Relaxed structures: amorphous SiO2/HfO2 with an oxide layer of 50% Ca and 50% Ge

Each slab has the added oxide between SiO2 below and HfO2 above. Learned potentials melted, quenched and relaxed it. DFT then relaxed only its middle, for up to 12 steps.

A slab (Ca4Ge4Hf24O108Si24), relaxed in r2SCAN:
164
Lattice="10.5 0 0 0 10.5 0 0 0 29" pbc="T T F"
O 4.413 2.258 5.324
O 3.94 5.146 5.374
O 2.058 3.404 5.513
O 4.41 7.723 5.628
O 5.436 10.142 5.716
O 2.868 0.084 5.785
O 1.858 6.798 5.784
O 9.622 7.086 5.832
Si 3.628 3.621 5.858
O 0.536 1.276 6.022
O 7.02 7.79 5.99
Si 4.308 0.776 6.073
Si 3.434 6.524 6.11
O 0.703 9.109 6.203
Si 5.616 8.594 6.279
Si 0.883 2.815 6.442
O 10.113 3.799 6.354
O 7.891 5.193 6.463
Si 0.564 7.515 6.46
Si 1.424 10.497 6.521
Si 8.194 6.815 6.584
Si 8.693 3.921 7.127
O 8.135 2.381 7.175
O 3.928 3.719 7.447
O 4.317 1.161 7.665
O 3.536 6.479 7.72
O 5.439 8.671 7.896
O 1.507 2.741 7.958
O 1.609 0.13 8.143
O 0.491 7.145 8.057
O 6.822 0.281 8.193
O 8.406 7.182 8.164
Si 4.563 2.6 8.402
Si 7.302 1.797 8.459
O 6.127 2.892 8.499
O 8.848 4.271 8.688
Si 1.221 1.483 8.946
Si 6.03 9.64 9.047
O 10.104 1.415 9.142
Si 9.74 7.282 9.103
Si 3.484 6.63 9.357
O 5.07 6.357 9.842
O 4.068 2.355 9.923
O 3.117 8.203 9.854
O 9.855 8.686 9.877
O 7.755 1.9 9.989
O 2.498 5.603 10.027
O 7.328 9.211 10.02
Si 8.838 4.662 10.223
O 9.79 6.024 10.204
O 4.972 9.898 10.203
O 1.623 1.896 10.445
Si 9.265 1.758 10.479
O 7.366 5.054 10.667
Si 8.718 9.358 10.838
O 9.577 3.342 10.971
Si 5.982 5.811 11.046
Si 3.697 9.243 10.98
Si 3.104 1.825 11.102
O 9.235 0.358 11.336
O 3.132 0.238 11.495
Ca 1.093 5.018 11.54
O 5.2 4.663 11.88
O 6.379 7.063 11.986
O 8.677 8.384 12.135
O 3.081 3.053 12.216
O 3.772 8.354 12.339
Si 3.922 4.368 12.783
O 2.969 5.713 12.847
O 9.946 5.265 12.978
Si 7.395 7.823 12.973
Si 3.36 7.225 13.519
O 6.767 9.156 13.643
O 7.862 6.874 14.2
O 4.352 4.059 14.3
Ge 8.952 5.444 14.323
O 2.128 7.836 14.325
O 4.333 1.06 14.39
O 4.645 7.095 14.467
O 7.603 1.154 14.562
O 7.695 4.273 14.713
Ge 7.562 9.982 14.99
Ca 4.147 9.456 15.141
Ge 4.206 2.514 15.203
Ca 0.401 7.951 15.664
Hf 7.487 2.643 15.831
Ca 5.841 5.777 15.814
O 9.832 5.8 15.802
O 9.068 9.5 15.779
O 10.098 1.536 15.878
O 2.543 2.828 15.903
Ge 1.319 1.541 16.098
O 6.271 9.712 16.14
O 2.141 10.461 16.069
O 5.568 3.01 16.238
O 8.287 3.683 17.385
O 7.634 1.255 17.511
O 4.134 6.096 17.518
Hf 9.496 0.122 17.593
O 7.765 6.43 17.592
O 0.995 6.624 17.589
O 4.186 9 17.577
O 0.697 4.051 17.726
O 4.341 1.027 17.815
Hf 9.461 5.27 17.776
O 1.065 1.317 17.875
Hf 2.428 5.164 17.931
O 0.484 9.27 18.056
Hf 6.053 10.251 18.057
Hf 2.639 10.286 18.169
O 8.138 9.358 18.42
O 6.032 3.544 19.143
O 2.766 3.574 19.117
Hf 4.333 7.501 19.1
Hf 7.787 2.636 19.193
Hf 7.596 7.534 19.211
Hf 4.448 2.408 19.3
Hf 0.691 2.715 19.298
Hf 0.903 7.71 19.265
O 5.912 8.771 19.371
O 9.57 1.211 19.483
O 2.618 8.752 19.506
O 9.475 3.833 19.572
O 9.571 6.643 19.556
O 6.147 1.056 19.722
O 2.483 6.239 19.657
O 5.981 6.364 19.748
O 2.634 1.044 19.781
O 0.806 2.255 21.349
O 4.308 2.253 21.347
O 7.808 2.252 21.347
O 0.807 7.505 21.356
O 4.306 7.503 21.351
O 7.812 7.502 21.354
O 0.809 4.979 21.549
O 4.308 4.979 21.547
O 7.811 4.977 21.547
O 0.809 10.228 21.546
O 4.31 10.227 21.544
O 7.813 10.226 21.546
Hf 2.56 0.842 21.832
Hf 6.062 0.84 21.831
Hf 9.561 0.842 21.833
Hf 2.559 6.094 21.839
Hf 6.06 6.091 21.838
Hf 9.559 6.093 21.84
Hf 0.808 3.506 22.935
Hf 4.309 3.503 22.933
Hf 7.809 3.503 22.933
Hf 0.809 8.758 22.939
Hf 4.31 8.756 22.935
Hf 7.811 8.755 22.937
O 2.561 2.211 23.302
O 6.059 2.211 23.3
O 9.556 2.21 23.305
O 2.565 7.462 23.311
O 6.057 7.463 23.306
O 9.557 7.46 23.315
O 2.558 4.652 23.362
O 6.059 4.652 23.36
O 9.559 4.651 23.363
O 2.559 9.904 23.359
O 6.061 9.904 23.358
O 9.562 9.902 23.362

A slab (Ca4Ge4Hf24O108Si24), relaxed in r2SCAN:
164
Lattice="10.5 0 0 0 10.5 0 0 0 29" pbc="T T F"
O 0.461 9.756 5.301
O 0.655 1.933 5.407
O 9.621 7.134 5.496
O 3.019 0.403 5.734
O 9.746 4.379 5.8
Si 1.363 0.512 5.91
Si 9.87 8.713 5.995
O 8.379 9.39 5.984
Si 10.28 2.947 6.391
Si 9.252 5.818 6.444
O 5.738 10.232 6.414
O 7.651 5.815 6.849
Si 4.124 10.233 6.791
O 8.962 2.128 6.929
O 4.944 6.432 6.928
O 3.642 8.702 6.852
Si 7.14 9.61 7.042
O 2.16 6.698 7.391
O 0.056 8.493 7.447
O 1.25 0.537 7.527
Si 6.43 6.566 7.642
Si 3.674 7.267 7.563
O 0.745 3.134 7.707
O 6.796 8.162 7.705
O 10.139 5.967 7.8
Si 0.728 7.141 8.043
O 7.773 0.113 8.155
O 4.055 0.388 8.285
Si 8.644 1.46 8.381
Si 0.999 1.764 8.563
O 10.065 1.334 9.179
O 6.143 5.999 9.164
O 3.961 7.389 9.158
O 7.798 2.274 9.534
O 0.961 7.465 9.617
Si 3.495 0.683 9.748
O 2.188 1.672 9.658
O 3.268 9.68 10.28
Si 4.107 8.308 10.498
O 5.737 8.181 10.621
O 4.569 1.389 10.705
Si 6.142 6.578 10.653
Si 0.198 7.692 11.036
O 9.868 9.101 10.971
Si 8.034 2.355 11.152
O 10.056 6.216 11.316
O 7.581 6.282 11.266
O 8.727 3.807 11.478
O 5.029 5.787 11.514
O 8.95 1.112 11.73
Si 8.776 5.406 11.869
O 6.623 2.248 11.969
O 3.555 7.914 11.975
Si 5.306 1.327 12.144
Si 9.259 10.026 12.2
O 1.098 7.952 12.342
O 7.908 9.187 12.48
O 5.643 10.322 12.628
Si 2.435 8.575 12.958
O 2.647 10.192 12.962
O 4.211 1.835 13.279
Ge 5.089 6.156 13.26
O 5.939 7.682 13.28
Si 6.556 9.157 13.338
O 8.781 5.497 13.489
O 10.074 10.153 13.573
O 6.126 4.793 13.678
O 3.458 5.905 13.829
Si 3.354 0.624 14.11
Ca 10.362 1.782 14.316
Ca 2.936 3.759 14.394
Ge 7.607 4.808 14.576
O 2.436 8.233 14.552
O 8.104 3.099 14.813
O 0.627 3.906 14.765
O 2.189 1.462 14.876
O 6.957 9.425 14.894
O 4.306 10.324 15.107
Ge 3.253 6.979 15.466
O 4.998 6.831 15.575
Ca 9.265 8.862 15.615
Si 0.51 5.063 15.85
O 9.902 6.223 15.847
O 8.854 0.909 15.92
O 4.597 4.15 15.877
O 2.083 5.673 15.987
O 6.171 1.665 16.096
Si 7.785 2.105 16.062
O 7.407 5.393 16.185
Hf 5.768 9.752 16.538
Ge 5.05 2.835 16.849
Ca 1.99 0.355 17.011
O 3.039 7.639 17.215
Hf 5.721 5.908 17.303
O 0.481 4.596 17.45
O 8.218 7.916 17.463
O 0.036 9.778 17.471
O 8.084 2.666 17.554
O 5.702 8.053 17.679
O 4.136 10.171 17.666
O 3.69 2.248 17.808
O 7.231 10.328 17.837
O 0.411 1.844 17.897
Hf 9.081 6.215 17.91
Hf 9.192 0.727 18.138
O 0.383 7.204 18.108
O 5.77 3.785 18.163
Hf 2.007 6.064 18.172
O 4.04 5.521 18.442
O 7.24 5.58 18.681
Hf 4.069 8.291 19.124
Hf 0.416 3.265 19.262
Hf 7.598 3.65 19.345
Hf 7.315 8.655 19.268
Hf 0.381 8.781 19.337
O 2.305 9.845 19.34
Hf 3.97 0.663 19.415
O 9.359 4.589 19.35
Hf 3.85 3.687 19.466
O 2.007 4.54 19.528
O 9.141 9.887 19.626
O 9.093 2.113 19.811
O 2.271 7.312 19.803
O 9.056 7.377 19.818
O 5.387 9.814 19.797
O 2.39 2.103 19.888
O 5.372 2.147 19.904
O 5.668 7.292 19.921
O 0.392 3.311 21.486
O 3.889 3.313 21.483
O 7.39 3.314 21.484
O 0.394 8.564 21.48
O 3.892 8.563 21.481
O 7.394 8.564 21.481
O 0.391 0.785 21.68
O 3.891 0.786 21.677
O 7.393 0.788 21.678
O 0.388 6.036 21.68
O 3.892 6.036 21.679
O 7.389 6.036 21.678
Hf 2.141 1.9 21.968
Hf 5.642 1.9 21.966
Hf 9.143 1.901 21.969
Hf 2.14 7.15 21.964
Hf 9.139 7.15 21.966
Hf 5.641 7.151 21.965
Hf 0.39 4.564 23.07
Hf 3.89 4.563 23.068
Hf 7.388 4.564 23.068
Hf 0.391 9.811 23.067
Hf 3.891 9.814 23.066
Hf 7.392 9.815 23.066
O 2.141 3.268 23.441
O 5.64 3.267 23.438
O 9.142 3.269 23.441
O 2.14 8.518 23.435
O 5.643 8.52 23.436
O 9.141 8.519 23.437
O 2.142 0.459 23.494
O 5.64 0.46 23.49
O 9.14 0.461 23.495
O 2.14 5.709 23.491
O 5.64 5.71 23.493
O 9.137 5.71 23.494

A slab (Ca4Ge4Hf24O108Si24), relaxed in r2SCAN:
164
Lattice="10.5 0 0 0 10.5 0 0 0 29" pbc="T T F"
O 3.448 8.718 5.287
O 0.634 7.739 5.441
O 6.03 9.548 5.416
O 8.596 8.468 5.775
O 4.009 0.845 5.883
O 7.993 0.663 6.048
Si 2.166 7.961 6.013
Si 4.506 9.771 5.998
O 9.42 3.087 6.167
O 2.666 6.396 6.239
Si 7.485 9.611 6.189
O 9.349 5.873 6.258
Si 9.773 7.464 6.331
O 10.472 0.589 6.433
O 3.148 3.468 6.35
Si 9.185 1.55 6.726
Si 3.411 1.947 6.946
Si 2.521 4.906 6.947
Si 9.834 4.478 6.972
O 0.948 4.583 7.121
O 1.863 9.152 7.127
Si 1.078 0.036 7.488
O 2.069 1.305 7.604
O 4.611 9.432 7.596
O 7.209 9.273 7.752
O 10.144 7.732 7.908
O 4.399 2.02 8.243
O 8.902 1.745 8.326
O 3.348 5.159 8.304
O 9.188 4.302 8.46
Si 5.838 8.989 8.55
O 0.243 10.16 8.828
O 5.655 7.423 8.939
Si 0.19 8.57 9.186
Si 9.27 2.943 9.384
O 1.736 8.424 9.734
Si 3.737 1.838 9.797
O 2.8 0.496 9.939
Si 3.146 4.911 9.862
O 5.686 9.747 9.968
O 3.071 3.312 10.125
O 0.137 2.621 10.22
Si 5.739 6.563 10.344
O 1.787 5.605 10.393
O 9.678 8.359 10.42
O 8.171 3.369 10.486
O 7.125 5.781 10.505
O 4.473 5.559 10.552
Si 2.211 9.671 10.728
O 4.856 1.75 10.965
O 9.696 5.545 11.136
Si 8.227 4.823 11.222
Si 5.11 9.164 11.376
O 3.506 9.073 11.503
O 5.642 7.639 11.597
Si 0.74 5.548 11.652
O 0.92 9.847 11.705
Si 0.662 2.56 11.819
Si 9.914 9.196 11.812
O 8.787 10.373 11.807
O 1.999 1.846 12.216
O 1.01 4.111 12.328
Si 5.513 1.279 12.355
O 6.959 1.94 12.39
O 5.623 10.166 12.515
O 9.834 2.275 12.72
O 1.164 6.658 12.743
Ge 8.477 1.226 12.84
O 7.925 4.545 12.766
O 9.689 8.261 13.073
Ca 3.209 3.584 13.169
O 4.571 1.749 13.619
O 5.348 4.587 13.673
Si 6.908 4.665 14.033
Ca 4.746 6.721 14.253
O 8.268 1.091 14.548
O 2.798 5.35 14.47
O 7.19 6.203 14.521
Ge 1.579 6.541 14.494
O 7.462 8.94 14.466
Hf 8.717 7.479 14.599
O 2.581 7.963 15.019
Ge 4.35 0.956 15.179
O 2.888 10.49 15.185
O 7.328 3.678 15.254
O 0.122 6.788 15.425
O 5.732 0.059 15.713
O 10.388 3.757 15.939
Hf 8.847 2.559 16.023
Hf 7.868 10.092 15.986
Si 2.725 9.16 16.113
O 4.851 6.581 16.376
O 8.986 8.32 16.427
O 9.715 0.619 16.458
O 4.259 2.041 16.538
Ca 5.376 4.305 16.965
O 7.439 1.382 17.205
O 3.946 9.076 17.192
O 1.478 9.235 17.229
O 1.395 5.928 17.608
Hf 0.045 7.509 17.639
O 6.749 9.332 17.728
Hf 5.502 0.761 17.801
Hf 5.517 7.558 17.844
O 1.129 2.307 17.949
Hf 0.313 4.134 17.866
O 6.783 5.961 17.896
O 8.951 3.337 17.994
Hf 0.222 0.533 18.2
O 3.88 4.627 18.546
O 5.728 2.59 18.575
O 9.45 6.041 18.632
O 9.814 9.04 18.727
O 4.083 0.349 19.125
Hf 7.639 2.391 19.22
Ca 3.157 2.531 19.155
O 9.147 0.876 19.338
Hf 2.663 5.889 19.268
Ge 7.806 5.91 19.343
O 4.104 7.523 19.287
Hf 2.875 9.283 19.262
Hf 8.04 9.539 19.39
O 1.467 7.702 19.613
O 1.533 0.279 19.724
O 1.397 4.303 19.741
O 7.123 7.613 19.747
O 6.695 0.546 19.763
O 7.214 4.301 19.846
O 2.745 2.403 21.41
O 7.994 2.393 21.411
O 2.747 5.891 21.405
O 7.996 5.895 21.408
O 2.747 9.394 21.409
O 7.997 9.389 21.41
O 0.217 2.397 21.601
O 5.469 2.392 21.604
O 0.22 5.895 21.598
O 5.471 5.892 21.601
O 0.222 9.398 21.604
O 5.471 9.392 21.601
Hf 1.335 0.648 21.894
Hf 6.586 0.642 21.895
Hf 1.338 4.146 21.891
Hf 6.586 4.144 21.894
Hf 1.338 7.644 21.889
Hf 6.589 7.642 21.894
Hf 4.001 2.394 22.992
Hf 9.251 2.395 22.994
Hf 4.002 5.892 22.99
Hf 9.254 5.893 22.991
Hf 4.002 9.391 22.992
Hf 9.252 9.393 22.993
O 2.708 0.65 23.363
O 5.148 0.641 23.417
O 7.958 0.643 23.364
O 10.399 0.646 23.419
O 2.709 4.15 23.367
O 5.151 4.143 23.418
O 7.961 4.147 23.364
O 10.402 4.145 23.417
O 2.71 7.643 23.361
O 5.151 7.642 23.418
O 7.961 7.644 23.368
O 10.402 7.643 23.414

A slab (Ca4Ge4Hf24O108Si24), relaxed in r2SCAN:
164
Lattice="10.5 0 0 0 10.5 0 0 0 29" pbc="T T F"
O 6.463 9.793 5.308
O 0.962 0.732 5.362
O 8.982 10.395 5.369
O 8.366 7.775 5.546
O 3.79 0.089 5.59
O 9.45 2.54 5.61
O 7.145 3.904 5.689
O 9.337 5.275 5.919
Si 7.912 9.303 5.887
Si 9.97 1.032 5.969
O 4.889 5.607 5.992
O 4.597 8.189 6.036
Si 5.062 9.721 6.146
Si 2.286 0.317 6.226
O 4.737 3.018 6.232
Si 8.681 3.822 6.257
Si 5.747 4.28 6.424
Si 9.066 6.73 6.601
Si 4.341 6.861 6.897
O 0.046 7.358 6.931
O 1.889 9.407 6.937
O 2.49 1.681 7.099
O 2.732 6.909 7.242
Si 3.699 2.698 7.422
Si 1.471 7.931 7.495
O 7.829 9.237 7.521
O 9.979 0.842 7.585
O 5.452 10.163 7.685
O 8.748 3.639 7.877
O 8.011 6.479 7.861
O 3.157 4.156 7.962
O 6.177 4.528 7.975
O 5.326 6.929 8.207
O 4.516 2.015 8.641
O 0.675 4.201 8.601
Si 6.609 5.971 8.581
Si 6.807 9.943 8.575
O 7.737 0.683 9.098
Si 9.38 0.779 9.105
O 1.248 8.094 9.073
Si 9.724 3.727 9.161
Si 2.159 4.123 9.245
O 9.739 2.219 9.805
O 6.549 9.01 9.855
O 10.035 9.99 9.914
O 2.381 2.682 9.985
Si 3.811 1.89 10.115
O 6.511 6.356 10.149
O 9.253 4.895 10.201
O 2.463 5.294 10.301
Si 0.454 8.686 10.329
O 3.513 0.321 10.362
O 4.168 8.262 10.521
Si 5.745 7.809 10.585
O 10.104 7.45 11.012
Si 3.305 9.463 11.22
O 4.704 2.606 11.254
O 1.662 9.18 11.349
Si 9.735 5.872 11.435
Si 2.223 5.393 11.935
O 0.559 5.175 12.09
O 6.102 7.659 12.15
O 5.759 4.767 12.394
O 8.489 5.923 12.494
Si 4.644 3.582 12.581
O 3.103 4.17 12.628
O 2.581 6.774 12.559
O 3.801 9.808 12.71
Ge 6.747 6.155 12.784
O 4.989 2.63 13.841
Ca 1.566 8.131 13.835
Si 4.313 9.708 14.257
O 6.709 6.637 14.456
O 5.867 9.345 14.51
O 3.524 8.405 14.827
O 7.327 1.129 14.989
O 3.843 0.516 15.064
Ca 9.82 1.498 15.17
Ge 6.158 2.374 15.167
O 0.128 7.161 15.339
O 6.668 4.023 15.417
O 4.057 5.577 15.355
O 9.699 3.948 15.46
Hf 5.074 7.294 15.52
O 9.178 9.832 15.498
O 1.532 2.111 15.607
Ca 8.455 5.928 15.669
Ca 1.713 4.387 15.818
O 1.384 9.86 15.859
Ge 2.457 0.75 16.139
Hf 7.268 9.818 16.093
Hf 10.434 8.617 16.567
Hf 5.113 4.492 16.736
O 5.37 2.2 16.782
O 5.748 8.732 16.95
Si 9.415 3.644 17.022
O 5.796 6.32 17.125
O 9.039 2.102 17.203
O 8.468 8.072 17.226
O 3.233 4.13 17.429
O 8.23 4.598 17.645
O 0.276 4.233 17.706
O 3.157 0.801 17.772
O 7.255 0.251 17.867
O 3.431 7.782 17.963
O 0.336 7.783 18.392
O 0.261 0.785 18.58
Hf 5.465 1.156 18.65
Hf 5.326 7.759 18.727
O 5.531 4.343 18.756
Hf 8.816 1.065 19.041
Hf 8.858 7.677 19.197
Hf 1.993 0.928 19.442
O 7.027 2.306 19.381
Hf 3.45 4.3 19.366
O 7.062 6.657 19.371
Hf 2.162 7.633 19.41
Ge 0.393 4.308 19.496
Hf 7.406 4.431 19.459
O 1.693 5.574 19.545
O 5.124 9.721 19.536
O 1.683 3.027 19.679
O 4.224 2.35 19.802
O 9.52 3.012 19.816
O 9.574 5.76 19.829
O 9.098 9.588 19.784
O 4.191 6.265 19.867
O 1.923 9.525 19.888
O 3.027 0.855 21.469
O 8.28 0.861 21.455
O 3.028 4.344 21.476
O 8.281 4.356 21.455
O 3.03 7.842 21.468
O 8.283 7.854 21.452
O 5.554 7.853 21.648
O 0.305 0.857 21.664
O 5.551 0.857 21.652
O 0.306 4.355 21.667
O 5.553 4.354 21.658
O 0.309 7.857 21.659
Hf 9.69 2.607 21.947
Hf 9.691 6.107 21.943
Hf 4.438 9.603 21.946
Hf 9.692 9.606 21.944
Hf 4.433 2.604 21.954
Hf 4.436 6.103 21.953
Hf 7.021 0.857 23.037
Hf 7.025 4.357 23.04
Hf 7.024 7.856 23.035
Hf 1.773 0.852 23.055
Hf 1.771 4.351 23.06
Hf 1.773 7.852 23.053
O 3.064 2.597 23.433
O 8.312 2.61 23.412
O 3.063 6.101 23.428
O 8.313 6.11 23.407
O 3.064 9.598 23.416
O 8.312 9.607 23.404
O 0.621 2.604 23.484
O 5.873 2.606 23.474
O 0.62 6.107 23.48
O 5.873 6.11 23.474
O 0.622 9.604 23.481
O 5.873 9.606 23.467

A slab (Ca4Ge4Hf24O108Si24), relaxed in r2SCAN:
164
Lattice="10.5 0 0 0 10.5 0 0 0 29" pbc="T T F"
O 3.967 4.629 5.232
O 3.258 1.998 5.467
O 1.226 3.705 5.523
O 4.621 7.228 5.565
Si 2.859 3.557 5.827
O 6.643 5.344 5.895
Si 5.016 5.669 5.979
O 6.356 9.007 6.229
O 9.648 1.973 6.296
O 9.304 4.615 6.275
O 8.404 7.239 6.333
O 3.869 9.921 6.284
Si 10.417 3.417 6.506
Si 4.815 8.59 6.499
O 8.76 9.915 6.457
Si 3.644 0.997 6.714
Si 8.084 5.656 6.66
Si 7.81 8.662 6.862
Si 8.967 0.831 7.244
O 5.014 1.647 7.303
O 2.965 3.715 7.439
O 4.716 5.544 7.557
O 7.546 1.38 7.803
O 2.458 1.23 7.856
O 0.539 3.223 8.025
O 4.599 8.04 8.028
O 2.336 6.853 8.212
O 8.011 5.58 8.288
Si 6.07 1.26 8.45
Si 2.073 2.758 8.391
O 9.85 0.458 8.539
Si 3.93 6.607 8.455
O 7.625 8.585 8.495
O 5.637 10.237 8.818
O 10.43 6.488 9.012
O 0.984 8.976 9.104
Si 1.181 7.412 9.3
O 5.897 2.379 9.605
Si 9.082 5.843 9.559
Si 6.54 9.128 9.59
Si 0.191 10.241 9.707
O 2.42 2.914 9.931
O 3.889 5.867 9.939
O 5.641 8.008 10.319
O 1.179 0.716 10.487
O 8.601 7.041 10.598
O 9.653 4.748 10.687
O 8.164 1.925 10.832
O 9.747 9.532 10.842
O 7.27 9.876 10.823
Si 6.713 2.758 10.958
O 0.826 7.459 10.972
Si 1.874 2.005 11.18
Si 9.81 7.986 11.296
O 6.787 4.23 11.454
O 1.788 5.184 11.506
Si 3.27 5.838 11.459
Si 7.589 0.671 11.695
Si 0.354 4.444 11.85
O 3.475 7.419 11.843
Si 4.927 8.179 11.782
O 0.677 2.865 11.864
O 6.185 1.529 12.069
O 3.052 1.671 12.178
O 4.728 9.68 12.183
Ca 8.019 5.644 12.593
O 4.104 5.079 12.67
O 5.937 7.301 12.756
O 9.337 7.731 12.822
O 8.417 0.35 12.998
O 10.209 4.841 13.289
Hf 4.455 0.791 13.36
Ge 5.148 6.03 13.719
O 0.801 8.774 14.055
Si 9.851 8.107 14.34
O 6.591 5.396 14.424
Si 8.857 0.337 14.541
O 5.017 2.313 14.477
O 2.729 0.485 14.66
O 10.377 0.863 14.651
O 5.527 10.146 14.765
O 8.795 9.236 14.932
O 4.415 7.003 15.005
Ge 1.212 10.24 14.966
O 9.497 6.836 15.239
O 7.809 1.173 15.445
O 1.74 6.032 15.415
Ca 3.126 2.631 15.508
Hf 10.478 4.951 15.507
Ca 6.627 3.423 15.561
Ca 7.008 7.591 15.838
O 1.189 3.411 16.033
Ge 6.29 0.391 16.114
O 8.674 4.185 16.088
Ge 3.272 6.252 16.134
O 4.174 4.712 16.436
O 0.873 9.613 16.551
O 6.778 9.515 17.055
O 5.933 1.67 17.268
O 3.125 7.347 17.53
O 0.029 5.024 17.653
O 3.143 2.424 17.85
O 6.552 7.151 17.929
O 10.088 2.367 18.055
Hf 1.335 3.548 18.076
Hf 8.77 3.982 18.126
O 6.652 3.873 18.158
Hf 1.837 9.051 18.156
O 3.386 10.13 18.152
Hf 4.583 3.968 18.339
O 2.717 4.911 18.749
Hf 6.543 9.069 19.016
O 8.092 0.203 19.196
O 1.137 0.049 19.343
Hf 6.622 1.685 19.343
Hf 3.201 1.115 19.449
O 8.608 5.317 19.499
Hf 3.367 6.676 19.541
O 5.366 0.166 19.587
Hf 9.923 1.096 19.567
Hf 6.926 6.196 19.604
O 5.006 5.375 19.661
O 1.743 7.874 19.822
O 1.449 2.533 19.913
O 4.778 2.611 19.889
O 8.4 2.644 19.916
O 4.952 7.968 19.934
O 7.946 8.014 19.96
O 3.147 1.456 21.595
O 6.643 1.457 21.593
O 10.142 1.455 21.59
O 3.146 6.706 21.593
O 6.64 6.706 21.595
O 10.145 6.705 21.591
O 3.147 3.983 21.786
O 6.641 3.983 21.788
O 10.146 3.981 21.786
O 3.147 9.232 21.787
O 6.643 9.234 21.785
O 10.144 9.232 21.786
Hf 1.397 2.867 22.074
Hf 4.894 2.865 22.078
Hf 8.393 2.867 22.075
Hf 1.395 8.118 22.072
Hf 4.895 8.116 22.076
Hf 8.394 8.118 22.075
Hf 3.147 0.202 23.178
Hf 6.645 0.203 23.177
Hf 10.146 0.205 23.175
Hf 3.146 5.452 23.177
Hf 6.643 5.452 23.179
Hf 10.146 5.452 23.174
O 1.391 1.498 23.547
O 1.392 6.746 23.544
O 8.396 6.744 23.545
O 4.898 1.496 23.553
O 8.397 1.497 23.55
O 1.398 4.304 23.601
O 4.893 4.302 23.608
O 8.394 4.303 23.601
O 4.894 6.745 23.551
O 1.397 9.557 23.599
O 4.896 9.553 23.604
O 8.394 9.555 23.601

A slab (Ca4Ge4Hf24O108Si24), relaxed in r2SCAN:
164
Lattice="10.5 0 0 0 10.5 0 0 0 29" pbc="T T F"
O 2.502 4.258 5.093
O 5.231 5.897 5.315
O 10.445 3.09 5.511
Si 3.899 4.96 5.742
O 7.493 2.953 5.937
O 7.966 6.501 5.972
Si 1.437 3.488 6.106
O 4.702 3.563 6.07
Si 9.06 3.06 6.452
Si 6.396 6.218 6.459
O 0.376 6.528 6.484
O 3.147 6.063 6.715
O 2.119 2.193 6.77
Si 6.14 3.351 6.819
Si 9.309 6.097 6.855
O 9.16 4.525 7.096
O 5.918 7.503 7.315
O 6.425 4.864 7.396
Si 1.668 5.991 7.405
O 9.197 1.808 7.485
O 1.319 4.409 7.466
O 5.834 2.175 7.889
O 3.481 0.656 8.135
O 5.696 10.062 8.053
Si 2.323 1.757 8.322
O 9.209 6.753 8.303
Si 6.169 8.598 8.474
Si 5.029 0.92 8.553
O 7.749 8.847 8.666
O 0.892 1.212 8.844
O 1.892 6.64 8.885
Si 9.854 1.72 8.967
O 2.837 2.815 9.442
Si 8.871 7.894 9.393
O 9.856 3.286 9.608
O 5.641 7.978 9.898
O 10.402 8.172 9.899
O 9.008 0.857 9.986
O 5.016 1.441 10.076
Si 1.004 6.992 10.216
Si 4.017 2.674 10.52
O 4.634 4.156 10.647
O 0.333 5.563 10.67
O 8.098 7.462 10.756
Si 10.306 4.071 10.933
Si 6.529 7.385 11.141
O 1.938 7.512 11.444
O 6.355 5.833 11.522
O 0.877 3.061 11.687
Ca 8.187 1.556 11.797
O 9.073 4.163 12.05
Si 5.514 4.529 11.984
O 3.757 2.147 12.055
O 6.267 2.998 12.205
O 5.999 0.518 12.41
O 6.163 8.297 12.455
Si 5.182 1.888 12.81
O 10.355 7.933 12.883
O 8.216 9.95 12.946
Si 1.462 7.732 12.997
Si 0.993 2.579 13.223
Si 6.611 9.682 13.174
O 4.839 4.772 13.362
O 1.452 1.081 13.515
Si 9.146 4.139 13.716
O 2.082 9.063 13.721
O 9.938 2.649 13.874
O 1.832 6.412 13.852
Ge 9.237 8.777 13.924
O 1.839 3.705 14.036
O 4.841 1.896 14.392
O 7.707 4.231 14.373
O 10.19 5.187 14.356
Si 1.371 10.277 14.549
Si 1.275 5.165 14.705
O 8.093 7.798 14.652
O 6.083 9.848 14.68
Ca 6.385 6.366 14.828
O 10.271 9.938 14.781
O 4.209 6.415 15.188
Ca 3.964 4.144 15.277
Ge 5.789 0.864 15.54
O 7.293 1.78 15.538
O 1.855 0.313 15.986
Ge 7.381 3.443 16.191
O 1.844 4.913 16.18
Ca 0.054 2.063 16.332
O 5.943 4.467 16.297
Ge 3.883 7.379 16.548
O 9.045 3.78 16.589
O 2.374 8.227 16.62
O 4.914 0.574 16.948
O 5.415 8.147 16.909
O 3.808 6.137 17.94
Hf 1.889 9.745 17.89
O 0.075 0.637 18.01
O 7.076 3.132 18.083
O 3.807 3.487 18.141
O 7.446 0.475 18.174
O 0.515 3.274 18.191
O 0.298 5.822 18.213
O 0.22 8.617 18.218
O 7.408 5.671 18.257
O 7.55 8.495 18.285
Hf 5.759 9.654 18.287
Hf 2.051 4.74 18.392
Hf 5.583 4.684 18.48
Hf 9.18 4.658 18.538
O 3.747 9.167 18.602
Hf 9.076 9.848 18.696
O 2.257 0.929 19.264
O 5.425 0.877 19.668
Hf 0.406 1.927 19.688
Hf 7.267 1.873 19.676
Hf 3.83 2.114 19.711
Hf 7.352 7.144 19.748
Hf 0.363 7.245 19.746
Hf 3.787 7.472 19.757
O 2.17 6.108 19.874
O 5.488 6.142 19.871
O 9.119 6.096 20.045
O 9.106 0.837 20.078
O 9.082 3.334 20.061
O 5.602 3.416 20.147
O 2.086 3.38 20.174
O 1.972 8.603 20.192
O 5.675 8.614 20.151
O 9.132 8.596 20.266
O 0.335 2.22 21.835
O 3.833 2.22 21.836
O 7.335 2.222 21.835
O 0.336 7.47 21.837
O 3.834 7.47 21.839
O 7.338 7.471 21.838
O 0.341 4.747 22.032
O 3.839 4.747 22.032
O 7.34 4.749 22.029
O 0.339 9.996 22.032
O 3.838 9.996 22.032
O 7.339 9.997 22.029
Hf 2.089 3.632 22.322
Hf 5.59 3.633 22.319
Hf 9.089 3.634 22.319
Hf 2.088 8.882 22.323
Hf 5.588 8.884 22.321
Hf 9.088 8.883 22.322
Hf 0.339 0.969 23.42
Hf 3.839 0.969 23.42
Hf 7.34 0.97 23.418
Hf 0.341 6.218 23.422
Hf 3.841 6.217 23.422
Hf 7.341 6.218 23.421
O 2.085 2.262 23.795
O 5.586 2.263 23.791
O 9.086 2.263 23.791
O 2.092 5.07 23.847
O 5.592 5.071 23.846
O 9.09 5.072 23.845
O 2.086 7.512 23.797
O 5.587 7.513 23.793
O 9.089 7.513 23.795
O 2.09 10.321 23.846
O 5.591 10.322 23.845
O 9.089 10.321 23.845
